Relaxed surfaces of AgLa5S8 (I-4)

Miller indices refer to the conventional cell with roughly a = 8.7 Å, c = 8.8 Å. A slab's termination, or an adsorbate's site, needn't be the most stable one. Unless it was free, the lattice is the bulk crystal's, which may come from another functional.

A (110) slab (4 Ag, 20 La and 32 S atoms), relaxed in r2SCAN with the first 18 atoms held:
56
Lattice="7.5638 0 0 -2.656 14.3093 0 0 0 27.9503" pbc="T T F"
S -0.855 5.296 12.428
S 2.863 5.464 12.375
S 1.599 12.451 12.428
S -2.247 12.618 12.375
La 2.598 0.429 13.251
S 0.365 2.243 13.325
La 5.052 7.583 13.251
S 2.819 9.398 13.325
Ag 5.009 3.577 13.975
Ag -0.101 10.732 13.975
S 5.323 0.383 14.625
S 0.213 7.538 14.625
La 1.206 4.836 14.7
La 3.66 11.991 14.7
S 2.832 2.527 15.522
S 5.286 9.681 15.522
S 3.921 6.219 15.576
S -1.189 13.374 15.576
S 5.4 11.136 8.427
S 2.902 4.021 8.507
La 3.906 1.514 8.786
La -1.188 8.573 8.845
Ag 4.846 13.539 8.826
S -0.055 6.14 9.348
S 2.418 13.314 9.323
S 6.401 2.578 9.411
S 1.329 9.72 9.412
S 1.557 0.585 10.116
S 4.049 7.774 10.243
La 4.916 4.967 10.259
La -0.132 12.029 10.282
La 1.13 3.656 10.698
La 3.632 10.714 10.759
S 3.945 2.332 11.63
La 1.211 7.656 11.62
La 6.271 0.546 11.681
S -1.1 9.529 11.659
La -0.09 1.404 16.254
S 6.469 4.142 16.263
La 2.38 8.487 16.349
S 1.424 11.327 16.35
La 3.78 0.085 17.228
La -1.335 7.231 17.212
La 3.747 4.125 17.679
S 1.362 5.842 17.701
La -1.342 11.176 17.684
S 3.836 13.031 17.845
S 5.49 1.933 18.522
S 1.746 2.025 18.617
S 0.404 9.056 18.556
S 4.232 9.199 18.608
La -0.222 3.981 19.099
Ag -1.92 14.118 19.133
La 2.275 11.027 19.168
S 5.276 5.713 19.421
S 0.182 12.821 19.54

A (100) slab (3 Ag, 15 La and 24 S atoms), relaxed in r2SCAN with the first 16 atoms held:
42
Lattice="8.7047 0 0 0 8.7921 0 0 0 28.7115" pbc="T T F"
La 7.546 3.235 12.187
La 5.511 7.631 12.172
S 8.114 0.41 12.782
S 5.025 1.614 12.764
La 2.169 1.161 13.197
S 2.761 7.178 13.684
S 1.574 3.986 13.765
Ag 4.352 4.396 14.356
La 0 6.594 14.356
S 7.131 3.986 14.946
S 5.944 7.178 15.028
La 6.536 1.161 15.515
S 0.591 0.41 15.93
S 3.68 1.614 15.947
La 1.159 3.235 16.525
La 3.193 7.631 16.539
La 1.012 3.307 8.124
S 3.745 4.044 8.099
S 0.399 5.839 8.359
La 6.314 5.548 9.002
S 7.13 2.863 9.266
S 6.163 8.321 9.488
La 4.432 1.972 9.924
Ag 0.026 8.396 10.257
S 2.716 8.423 10.483
S 1.618 2.807 10.72
La 2.141 5.666 11.036
S 4.87 4.832 11.448
S 8.006 5.976 11.637
S 0.699 5.976 17.075
S 3.835 4.832 17.264
La 6.564 5.666 17.675
S 7.087 2.807 17.991
S 5.989 8.423 18.229
Ag 8.679 8.396 18.454
La 4.273 1.972 18.787
S 2.542 8.321 19.224
S 1.574 2.863 19.445
La 2.39 5.548 19.709
S 8.306 5.839 20.353
La 7.692 3.307 20.588
S 4.96 4.044 20.613

A (110) slab (2 Ag, 10 La and 16 S atoms), relaxed in r2SCAN with the first 11 atoms held:
28
Lattice="7.5638 0 0 -2.4539 7.1547 0 0 0 27.3004" pbc="T T F"
S 4.052 3.012 11.593
La 5.024 5.789 11.612
S 1.467 0.935 12.375
S 0.378 4.628 12.428
La 6.316 2.319 13.251
S 2.869 6.772 13.325
Ag 2.555 3.577 13.975
S 5.475 4.911 14.625
La 0.144 6.726 14.7
S 4.255 1.859 15.522
S 0.409 1.691 15.576
S 2.82 1.476 8.406
Ag 0.721 0.188 8.757
La 4.867 3.244 8.78
S -0.706 5.125 9.272
S 3.022 5.261 9.373
S 6.494 1.295 10.066
La 1.318 3.11 10.308
La 1.336 7.093 10.812
S 1.593 4.809 16.225
La 3.889 6.653 16.433
La 6.245 3.535 17.263
La 2.473 2.216 17.706
S -0.863 6.537 17.67
S 5.044 1.017 18.598
S 3.947 4.577 18.57
La 1.429 5.704 19.12
S 0.451 3.164 19.415

A (211) slab (6 Ag, 30 La and 48 S atoms), relaxed in r2SCAN with the first 32 atoms held:
84
Lattice="12.3722 0 0 -0.1235 15.1271 0 0 0 26.3186" pbc="T T F"
S 6.248 2.228 11.38
S 6.186 9.792 11.38
S 4.399 6.102 11.459
S 4.338 13.666 11.459
S 11.603 0.849 11.882
S 11.542 8.412 11.882
S 11.453 4.694 12.012
S 11.391 12.257 12.012
La 9.196 2.486 12.306
La 9.135 10.049 12.306
La 1.438 6.349 12.354
La 1.377 13.912 12.354
S 7.567 4.706 13.144
S 7.505 12.27 13.144
Ag 6.124 0.05 13.244
S 3.028 1.113 13.17
La 4.641 3.841 13.242
Ag 6.063 7.614 13.244
S 2.966 8.676 13.17
La 4.579 11.405 13.242
La 0.639 2.646 13.654
La 0.577 10.209 13.654
La 9.897 6.354 13.775
La 9.836 13.918 13.775
S 8.371 1.089 14.697
S 2.327 4.815 14.651
S 8.309 8.652 14.697
S 2.265 12.378 14.651
S 0 7.287 14.939
S -0.061 14.851 14.939
S 10.585 3.598 15.019
S 10.524 11.161 15.019
S 10.033 0.327 7.642
S 9.802 7.922 7.576
S 0.332 11.719 7.952
Ag 11.083 9.932 8.095
S 5.254 3.227 8.408
S 5.05 10.777 8.425
S 5.366 14.611 8.399
S 5.402 7.006 8.466
La 7.653 1.299 8.692
La 7.469 8.982 8.708
La 2.842 12.558 8.762
La 3.308 5.104 8.923
La 10.98 13.471 9.318
S 9.231 3.736 9.531
S 1.404 7.076 9.507
S 8.996 11.239 9.541
Ag 10.905 1.625 9.578
S 1.377 14.809 9.597
La 10.86 6.549 9.695
La 3.905 1.155 10.191
La 6.849 5.056 10.191
La 3.769 8.853 10.218
La 6.665 12.724 10.188
S 8.447 14.878 10.943
S 8.469 7.354 10.976
S 2.373 3.603 11.135
S 2.291 11.161 11.215
S 5.232 13.56 15.326
La 2.823 0.055 15.873
S 5.116 9.67 15.938
La 7.736 3.736 16.034
La 2.763 7.668 15.958
S 5.313 5.713 16.102
S 5.111 2.131 16.153
La 7.645 11.5 16.194
Ag 12.263 5.074 16.543
Ag 0.128 12.534 16.48
S 9.272 13.808 16.739
La 10.769 1.234 16.768
S 1.138 2.269 16.771
S 9.29 6.151 16.759
La 10.903 8.883 16.804
S 1.259 9.887 16.84
La 7.06 7.77 17.008
La 3.194 4.019 17.246
La 6.791 15.087 17.202
La 3.635 11.805 17.282
S 1.718 6.127 18.072
S 1.866 13.721 18.066
S 8.525 2.157 18.167
S 8.649 9.698 18.179
S 6.108 12.61 18.386

A (112) slab (3 Ag, 15 La and 24 S atoms), relaxed in r2SCAN with the first 18 atoms held:
42
Lattice="7.5638 0 0 0 12.3103 0 0 0 26.1895" pbc="T T F"
S 0.987 7.756 11.1
S 4.631 1.547 11.215
S 3.474 9.928 11.397
S 7.098 11.66 11.498
S 2.045 4.555 11.855
S 5.763 4.608 12.023
La 7.548 2.363 12.375
La 3.702 6.88 12.483
S 5.965 8.537 13.176
La 1.163 9.947 13.218
La 4.865 11.586 13.313
S 2.139 0.65 13.359
La 3.681 3.078 13.742
Ag 7.463 6.155 13.742
S 5.996 1.601 14.677
S 2.076 7.702 14.792
S 0.919 3.773 14.975
S 4.543 5.505 15.075
S 5.743 3.34 8.055
S 1.871 5.914 8.068
S 0.452 10.541 8.355
S 4.399 10.884 8.366
La 2.485 8.662 8.836
La 6.276 0.683 8.924
Ag 2.356 12.225 9.121
La 3.483 3.906 9.474
S 1.127 2.136 9.645
La 7.312 5.199 9.596
S 4.812 6.86 9.7
La 6.155 9.323 10.134
S 7.271 10.575 15.764
La 5.252 8.259 15.974
La 1.269 0.864 16.101
S 3.508 10.85 16.1
La 6.156 3.736 16.758
La 2.321 5.355 16.805
S 3.476 2.687 16.937
Ag 5.128 0.366 16.978
La 1.544 9.028 17.241
S 7.339 6.677 17.344
S 7.115 1.579 18.146
S 3.609 7.473 18.163
